Relaxed structures from a DFT study of the ligand transfer F* + SiCl(CH3)3 → Cl* + SiF(CH3)3, which hands Cl to a top Zr atom (originally bonded to 6 F) on β-ZrF4(100)

They can include metastable forms and reference structures, such as a clean host or a free molecule. Learned potentials proposed many of the starting structures, and made any amorphous part.

A slab (C3ClF128H9SiZr32), relaxed in r2SCAN+rVV10 with the first 54 atoms held:
174
Lattice="12.5928 0 0 3.1541 12.1914 0 0 0 30" pbc="T T F"
F 8.293 0.229 6.013
F 3.203 1.425 6
F 3.574 6.325 6.014
F 11.076 7.521 6
F 10.513 4.226 6.604
F 6.764 6.041 6.618
F 5.794 10.322 6.604
F 14.638 12.137 6.617
F 1.495 4.386 6.896
F 9.369 10.482 6.896
F 5.878 0.895 7.079
F 13.751 6.991 7.079
F 4.005 3.724 7.285
F 11.879 9.819 7.285
Zr 4.113 1.719 7.613
Zr 2.83 5.574 7.57
Zr 11.987 7.815 7.613
Zr 10.704 11.67 7.57
F 10.845 2.102 8.087
F 6.126 8.197 8.088
F 8.74 5.354 8.188
F 4.021 11.45 8.188
F 11.486 5.972 8.32
F 6.767 12.068 8.32
F 4.787 5.819 8.4
F 12.66 11.915 8.4
Zr 11.532 0.152 8.48
Zr 10.416 4.125 8.471
Zr 6.812 6.248 8.48
Zr 5.697 10.221 8.471
F 7.436 0.999 9.049
F 2.662 2.151 9
F 2.717 7.094 9.049
F 10.536 8.247 9.001
F 0.376 1.393 9.327
F 5.309 2.244 9.284
F 8.855 3.015 9.265
F 12.305 3.808 9.312
F 6.688 4.335 9.289
F 8.249 7.488 9.327
F 13.182 8.34 9.285
F 4.135 9.111 9.265
F 7.586 9.904 9.312
F 14.561 10.431 9.289
F 2.225 4.56 9.396
F 10.1 10.656 9.396
F 10.72 0.757 10.428
Zr 7.088 2.545 10.386
Zr 1.327 2.974 10.4
F 10.132 5.055 10.414
F 6.001 6.853 10.428
Zr 2.369 8.641 10.386
Zr 9.201 9.069 10.4
F 5.413 11.15 10.414
F 1.834 1.195 11.445
F 14.085 7.044 11.432
F 9.701 7.287 11.449
F 6.21 0.964 11.464
F 8.641 1.645 11.488
F 3.1 3.349 11.489
F 8.028 4.055 11.457
F 13.401 4.639 11.546
F 3.921 7.737 11.487
F 10.963 9.43 11.497
F 3.311 10.15 11.461
F 8.666 10.745 11.535
F 12.281 2.461 11.566
F 5.622 3.475 11.559
F 7.558 8.559 11.559
F 13.501 9.573 11.559
Zr 9.38 5.387 12.344
Zr 4.66 11.488 12.345
F 12.208 0.097 12.36
Zr 10.607 1.463 12.365
F 10.289 3.485 12.393
F 7.495 6.196 12.363
Zr 5.885 7.563 12.367
F 5.571 9.588 12.389
F 12.961 11.781 12.744
F 5.101 5.684 12.766
F 11.39 5.685 12.765
F 6.665 11.782 12.778
F 2.698 5.194 13.145
F 12.478 7.885 13.131
F 10.559 11.258 13.116
F 4.612 1.786 13.192
Zr 4.303 3.815 13.175
Zr 13.405 5.997 13.15
Zr 12.175 9.914 13.176
Zr 8.676 12.071 13.168
F 1.493 0.664 13.955
F 6.911 1.21 14.016
F 9.289 1.774 13.976
F 2.635 2.862 14
F 13.063 4.067 14.041
F 8.606 4.326 14.016
F 9.385 6.747 13.962
F 2.18 7.381 13.961
F 4.573 7.894 13.974
F 8.379 10.124 14.024
F 3.894 10.434 14.024
F 11.8 1.862 14.085
F 6.235 3.624 14.067
F 7.085 7.967 14.07
F 10.56 8.923 14.075
F 14.081 9.758 14.089
F 4.851 0.146 15.112
Zr 0.975 2.333 15.127
Zr 7.818 2.703 15.124
F 4.187 4.584 15.12
F 12.743 6.313 15.088
Zr 8.85 8.393 15.135
Zr 3.099 8.83 15.135
F 12.026 10.734 15.106
F 2.658 1.491 16.146
F 9.612 3.203 16.062
F 4.876 9.249 16.121
F 0.278 0.67 16.241
F 6.05 2.187 16.207
F 1.896 3.918 16.229
F 8.037 6.759 16.182
F 3.508 7.019 16.183
F 10.455 7.523 16.247
F 13.942 8.312 16.236
F 8.286 0.958 16.274
F 9.757 9.969 16.255
F 12.189 3.039 16.48
F 7.392 4.205 16.528
F 7.441 9.161 16.46
F 2.678 10.356 16.515
Zr 12.368 7.208 17.037
Zr 4.488 1.104 17.054
Zr 3.349 5.13 17.055
F 11.496 5.333 17.094
Zr 11.217 11.21 17.059
F 5.401 5.692 17.239
F 6.67 11.479 17.222
F 11.941 9.254 17.348
F 13.282 11.578 17.294
F 4.095 3.189 17.37
F 14.095 6.062 17.43
F 9.362 12.129 17.38
Zr 10.632 3.579 17.898
Zr 7.334 5.727 17.91
Zr 15.221 11.908 17.915
Zr 5.998 9.542 17.95
F 11.096 1.525 18.148
F 9.298 5.349 18.175
F 4.421 10.929 18.255
F 7.09 7.644 18.449
F 8.975 2.908 18.612
F 4.63 8.361 18.59
F 4.464 1.137 18.942
F 3.43 5.178 18.935
F 12.166 7.165 18.907
F 11.255 11.256 18.937
Cl 1.265 1.576 18.957
F 11.613 3.949 19.479
F 6.881 10.086 19.533
F 6.859 4.961 19.559
F 14.796 11.393 19.682
H 3.616 2.766 20.841
H 2.266 3.893 21.043
H 6.276 11.893 20.998
Si 1.499 1.551 21.131
H 4.629 11.283 21.237
C 2.685 2.944 21.381
H 11.701 1.069 21.492
H 12.013 2.816 21.529
C 5.332 12.072 21.512
C 12.402 1.84 21.817
H 2.922 3.037 22.445
H 5.511 11.997 22.589
H 12.458 1.799 22.909

A slab (C3ClF128H9SiZr32), relaxed in r2SCAN+rVV10 with the first 54 atoms held:
174
Lattice="12.5928 0 0 3.1541 12.1914 0 0 0 30" pbc="T T F"
F 8.293 0.229 6.013
F 3.203 1.425 6
F 3.574 6.325 6.014
F 11.076 7.521 6
F 10.513 4.226 6.604
F 6.764 6.041 6.618
F 5.794 10.322 6.604
F 14.638 12.137 6.617
F 1.495 4.386 6.896
F 9.369 10.482 6.896
F 5.878 0.895 7.079
F 13.751 6.991 7.079
F 4.005 3.724 7.285
F 11.879 9.819 7.285
Zr 4.113 1.719 7.613
Zr 2.83 5.574 7.57
Zr 11.987 7.815 7.613
Zr 10.704 11.67 7.57
F 10.845 2.102 8.087
F 6.126 8.197 8.088
F 8.74 5.354 8.188
F 4.021 11.45 8.188
F 11.486 5.972 8.32
F 6.767 12.068 8.32
F 4.787 5.819 8.4
F 12.66 11.915 8.4
Zr 11.532 0.152 8.48
Zr 10.416 4.125 8.471
Zr 6.812 6.248 8.48
Zr 5.697 10.221 8.471
F 7.436 0.999 9.049
F 2.662 2.151 9
F 2.717 7.094 9.049
F 10.536 8.247 9.001
F 0.376 1.393 9.327
F 5.309 2.244 9.284
F 8.855 3.015 9.265
F 12.305 3.808 9.312
F 6.688 4.335 9.289
F 8.249 7.488 9.327
F 13.182 8.34 9.285
F 4.135 9.111 9.265
F 7.586 9.904 9.312
F 14.561 10.431 9.289
F 2.225 4.56 9.396
F 10.1 10.656 9.396
F 10.72 0.757 10.428
Zr 7.088 2.545 10.386
Zr 1.327 2.974 10.4
F 10.132 5.055 10.414
F 6.001 6.853 10.428
Zr 2.369 8.641 10.386
Zr 9.201 9.069 10.4
F 5.413 11.15 10.414
F 14.078 7.045 11.431
F 9.709 7.284 11.442
F 6.211 0.959 11.451
F 1.831 1.195 11.457
F 8.644 1.646 11.49
F 3.092 3.341 11.501
F 8.03 4.052 11.459
F 13.393 4.643 11.536
F 3.917 7.736 11.488
F 10.956 9.437 11.502
F 13.487 9.572 11.543
F 3.308 10.152 11.46
F 8.665 10.749 11.533
F 12.283 2.46 11.573
F 5.623 3.474 11.562
F 7.568 8.553 11.563
Zr 9.381 5.388 12.34
Zr 4.663 11.487 12.345
F 12.212 0.096 12.366
Zr 10.61 1.462 12.371
F 10.292 3.483 12.396
F 7.493 6.19 12.359
Zr 5.883 7.561 12.364
F 5.576 9.583 12.365
F 12.956 11.784 12.737
F 5.092 5.684 12.753
F 11.39 5.677 12.773
F 6.662 11.783 12.79
F 2.692 5.179 13.136
Zr 13.405 5.991 13.148
F 12.474 7.882 13.143
F 10.559 11.267 13.134
F 4.609 1.788 13.173
Zr 4.302 3.818 13.182
Zr 12.177 9.914 13.174
Zr 8.681 12.08 13.16
F 9.384 6.755 13.947
F 2.186 7.371 13.942
F 1.487 0.652 13.995
F 6.914 1.247 13.981
F 9.298 1.78 13.983
F 13.086 4.036 14.029
F 8.612 4.331 14.022
F 4.582 7.894 13.976
F 14.095 9.762 14.029
F 8.366 10.127 14.01
F 3.923 10.424 14.006
F 11.806 1.83 14.113
F 2.662 2.848 14.055
F 6.225 3.645 14.08
F 7.082 7.961 14.062
F 10.556 8.937 14.071
F 4.879 0.166 15.107
Zr 7.821 2.713 15.124
F 4.178 4.629 15.114
F 12.749 6.283 15.088
Zr 8.843 8.398 15.116
Zr 3.088 8.838 15.116
F 12.043 10.73 15.115
Zr 0.975 2.321 15.152
F 9.597 3.183 16.094
F 8.254 0.941 16.245
F 2.648 1.506 16.214
F 6.061 2.197 16.205
F 8.048 6.757 16.169
F 3.476 7.042 16.191
F 10.447 7.535 16.221
F 13.899 8.323 16.162
F 4.837 9.245 16.157
F 9.719 10.002 16.238
F 1.893 3.931 16.257
F 0.322 0.689 16.414
F 12.18 3.078 16.441
F 7.42 9.151 16.429
F 15.231 10.423 16.367
F 7.387 4.213 16.537
Zr 12.355 7.211 17.024
Zr 4.498 1.128 17.054
Zr 3.35 5.157 17.054
F 11.464 5.35 17.079
Zr 11.186 11.209 17.053
F 5.405 5.744 17.213
F 6.728 11.474 17.172
F 11.905 9.258 17.296
F 13.226 11.659 17.348
F 4.125 3.235 17.355
F 9.36 12.16 17.439
F 14.078 6.092 17.454
Zr 10.664 3.568 17.918
Zr 7.332 5.754 17.901
Zr 6.024 9.581 17.941
Zr 15.171 11.826 17.964
F 11.275 1.559 18.158
F 9.274 5.295 18.198
F 4.467 11.021 18.184
F 7.149 7.68 18.446
F 4.701 8.384 18.644
F 9.059 2.819 18.662
F 4.316 1.16 18.922
F 3.456 5.252 18.932
F 12.054 7.181 18.888
F 11.226 11.179 18.939
Cl 14.444 9.417 18.996
F 11.699 3.975 19.447
F 6.821 4.994 19.542
F 6.852 10.146 19.542
F 15.358 12.108 19.832
H 2.426 6.756 20.757
H 13.303 7.103 21.019
H 4.523 8.915 21.123
Si 14.668 9.158 21.152
C 14.315 7.355 21.338
H 4.066 10.623 21.287
H 12.401 10.072 21.414
C 3.815 9.605 21.582
H 13.623 11.325 21.674
C 13.377 10.278 21.855
H 1.832 7.074 22.389
H 3.93 9.533 22.668
H 13.302 10.127 22.935

A slab (C3ClF128H9SiZr32), relaxed in r2SCAN+rVV10 with the first 54 atoms held:
174
Lattice="12.5928 0 0 3.1541 12.1914 0 0 0 30" pbc="T T F"
F 8.293 0.229 6.013
F 3.203 1.425 6
F 3.574 6.325 6.014
F 11.076 7.521 6
F 10.513 4.226 6.604
F 6.764 6.041 6.618
F 5.794 10.322 6.604
F 14.638 12.137 6.617
F 1.495 4.386 6.896
F 9.369 10.482 6.896
F 5.878 0.895 7.079
F 13.751 6.991 7.079
F 4.005 3.724 7.285
F 11.879 9.819 7.285
Zr 4.113 1.719 7.613
Zr 2.83 5.574 7.57
Zr 11.987 7.815 7.613
Zr 10.704 11.67 7.57
F 10.845 2.102 8.087
F 6.126 8.197 8.088
F 8.74 5.354 8.188
F 4.021 11.45 8.188
F 11.486 5.972 8.32
F 6.767 12.068 8.32
F 4.787 5.819 8.4
F 12.66 11.915 8.4
Zr 11.532 0.152 8.48
Zr 10.416 4.125 8.471
Zr 6.812 6.248 8.48
Zr 5.697 10.221 8.471
F 7.436 0.999 9.049
F 2.662 2.151 9
F 2.717 7.094 9.049
F 10.536 8.247 9.001
F 0.376 1.393 9.327
F 5.309 2.244 9.284
F 8.855 3.015 9.265
F 12.305 3.808 9.312
F 6.688 4.335 9.289
F 8.249 7.488 9.327
F 13.182 8.34 9.285
F 4.135 9.111 9.265
F 7.586 9.904 9.312
F 14.561 10.431 9.289
F 2.225 4.56 9.396
F 10.1 10.656 9.396
F 10.72 0.757 10.428
Zr 7.088 2.545 10.386
Zr 1.327 2.974 10.4
F 10.132 5.055 10.414
F 6.001 6.853 10.428
Zr 2.369 8.641 10.386
Zr 9.201 9.069 10.4
F 5.413 11.15 10.414
F 14.078 7.045 11.432
F 9.709 7.284 11.442
F 6.211 0.959 11.45
F 1.831 1.195 11.458
F 8.643 1.647 11.491
F 3.092 3.341 11.5
F 8.03 4.053 11.459
F 13.394 4.642 11.537
F 3.916 7.736 11.489
F 10.956 9.437 11.503
F 13.487 9.572 11.543
F 3.308 10.152 11.46
F 8.665 10.748 11.534
F 12.283 2.459 11.573
F 5.624 3.474 11.563
F 7.569 8.553 11.564
Zr 9.381 5.387 12.34
Zr 4.663 11.487 12.345
F 12.212 0.096 12.368
Zr 10.61 1.462 12.371
F 10.292 3.484 12.397
F 7.493 6.191 12.36
Zr 5.884 7.561 12.364
F 5.576 9.583 12.365
F 12.956 11.784 12.738
F 5.093 5.684 12.755
F 11.39 5.678 12.772
F 6.662 11.783 12.792
F 2.692 5.179 13.136
Zr 13.405 5.991 13.149
F 12.475 7.883 13.144
F 10.559 11.267 13.137
F 4.609 1.787 13.173
Zr 4.302 3.818 13.181
Zr 12.177 9.914 13.174
Zr 8.681 12.08 13.16
F 9.385 6.754 13.947
F 2.186 7.368 13.945
F 1.487 0.652 13.996
F 6.914 1.248 13.979
F 9.299 1.779 13.983
F 13.086 4.038 14.03
F 8.61 4.331 14.021
F 4.582 7.894 13.977
F 14.097 9.761 14.029
F 8.366 10.128 14.012
F 3.925 10.424 14.007
F 11.806 1.831 14.113
F 2.662 2.849 14.055
F 6.223 3.645 14.081
F 7.083 7.961 14.063
F 10.555 8.936 14.07
F 4.881 0.167 15.107
Zr 7.821 2.713 15.124
F 4.176 4.628 15.116
F 12.748 6.284 15.089
Zr 8.844 8.398 15.116
Zr 3.089 8.838 15.115
F 12.045 10.726 15.116
Zr 0.976 2.321 15.152
F 9.597 3.183 16.094
F 8.253 0.94 16.244
F 2.649 1.506 16.213
F 6.062 2.197 16.208
F 8.05 6.756 16.169
F 3.476 7.043 16.193
F 10.448 7.536 16.223
F 13.9 8.324 16.164
F 4.838 9.243 16.158
F 9.72 10.003 16.238
F 1.894 3.93 16.258
F 0.324 0.69 16.414
F 12.181 3.079 16.441
F 7.423 9.149 16.431
F 15.234 10.422 16.367
F 7.387 4.214 16.534
Zr 12.356 7.211 17.025
Zr 4.498 1.127 17.054
Zr 3.35 5.156 17.054
F 11.465 5.35 17.081
Zr 11.187 11.209 17.055
F 5.405 5.744 17.213
F 6.727 11.472 17.166
F 11.905 9.258 17.302
F 13.227 11.661 17.342
F 4.125 3.233 17.359
F 9.359 12.159 17.442
F 14.079 6.091 17.454
Zr 10.664 3.568 17.918
Zr 7.332 5.752 17.9
Zr 6.025 9.582 17.94
Zr 15.172 11.827 17.963
F 11.277 1.56 18.157
F 9.274 5.294 18.197
F 4.469 11.023 18.184
F 7.145 7.676 18.448
F 9.061 2.816 18.664
F 4.702 8.39 18.651
F 4.306 1.153 18.922
F 3.456 5.254 18.932
F 12.059 7.181 18.89
F 11.231 11.185 18.94
Cl 14.444 9.424 18.995
F 11.697 3.976 19.449
F 6.823 4.978 19.535
F 6.863 10.146 19.537
F 15.353 12.109 19.832
H 2.441 6.782 20.761
H 13.314 7.115 21.013
H 4.516 9.002 21.09
Si 14.658 9.181 21.154
C 14.322 7.374 21.34
H 12.373 10.051 21.419
H 4.021 10.687 21.357
C 3.797 9.647 21.595
H 13.571 11.338 21.627
C 13.35 10.291 21.841
H 1.834 7.091 22.391
H 3.926 9.512 22.673
H 13.293 10.169 22.926
